Relaxed crystal structures

LiGdOSe (P4/nmm), relaxed in r2SCAN:
{"group": "P4/nmm", "origin": 2, "cell": {"a": 3.938, "c": 8.936}, "sites": [["Li", "2a", 0.75, 0.25, 0], ["Gd", "2c", 0.25, 0.25, 0.3728], ["O", "2b", 0.75, 0.25, 0.5], ["Se", "2c", 0.25, 0.25, 0.8223]]}

LiGdOSe (R-3m), relaxed in r2SCAN:
{"group": "R-3m", "cell": {"a": 3.967, "c": 30.984}, "sites": [["Li", "6c", 0, 0, 0.1945], ["Gd", "6c", 0, 0, 0.3792], ["O", "6c", 0, 0, 0.3058], ["Se", "6c", 0, 0, 0.1099]]}

GdOSe (I4/mmm), relaxed in r2SCAN:
{"group": "I4/mmm", "cell": {"a": 3.94, "c": 15.418}, "sites": [["Gd", "4e", 0, 0, 0.1746], ["O", "4d", 0, 0.5, 0.25], ["Se", "4e", 0, 0, 0.4234]]}

Gd2O2Se3 (Fmm2), relaxed in r2SCAN:
{"group": "Fmm2", "cell": {"a": 5.559, "b": 18.891, "c": 5.622}, "sites": [["Gd", "8c", 0, 0.3109, 0], ["O", "8b", 0.25, 0.25, 0.256], ["Se", "8c", 0, 0.106, 0.0053], ["Se", "4a", 0, 0, 0.2246]]}

LiGdO2 (P21/m), relaxed in r2SCAN:
{"group": "P2_1/m", "cell": {"a": 6.025, "b": 3.481, "c": 5.319, "beta": 93.79}, "sites": [["Gd", "2e", 0.2587, 0.25, 0.0585], ["O", "2e", 0.6255, 0.25, 0.1731], ["O", "2e", 0.9487, 0.25, 0.7511], ["Li", "2e", 0.8707, 0.25, 0.4006]]}

Li6O(O2)2 (P-3m1), relaxed in r2SCAN:
{"group": "P-3m1", "cell": {"a": 3.265, "c": 10.075}, "sites": [["O", "1a", 0, 0, 0], ["Li", "2d", "1/3", "2/3", 0.9369], ["O", "2d", "1/3", "2/3", 0.2339], ["O", "2d", "1/3", "2/3", 0.3843], ["Li", "2c", 0, 0, 0.2078], ["Li", "2d", "1/3", "2/3", 0.589]]}

LiGdO2 (R-3m), relaxed in r2SCAN:
{"group": "R-3m", "cell": {"a": 3.666, "c": 25.561}, "sites": [["Li", "6c", 0, 0, 0.1906], ["Gd", "6c", 0, 0, 0.3926], ["O", "6c", 0, 0, 0.2994], ["O", "6c", 0, 0, 0.1169]]}
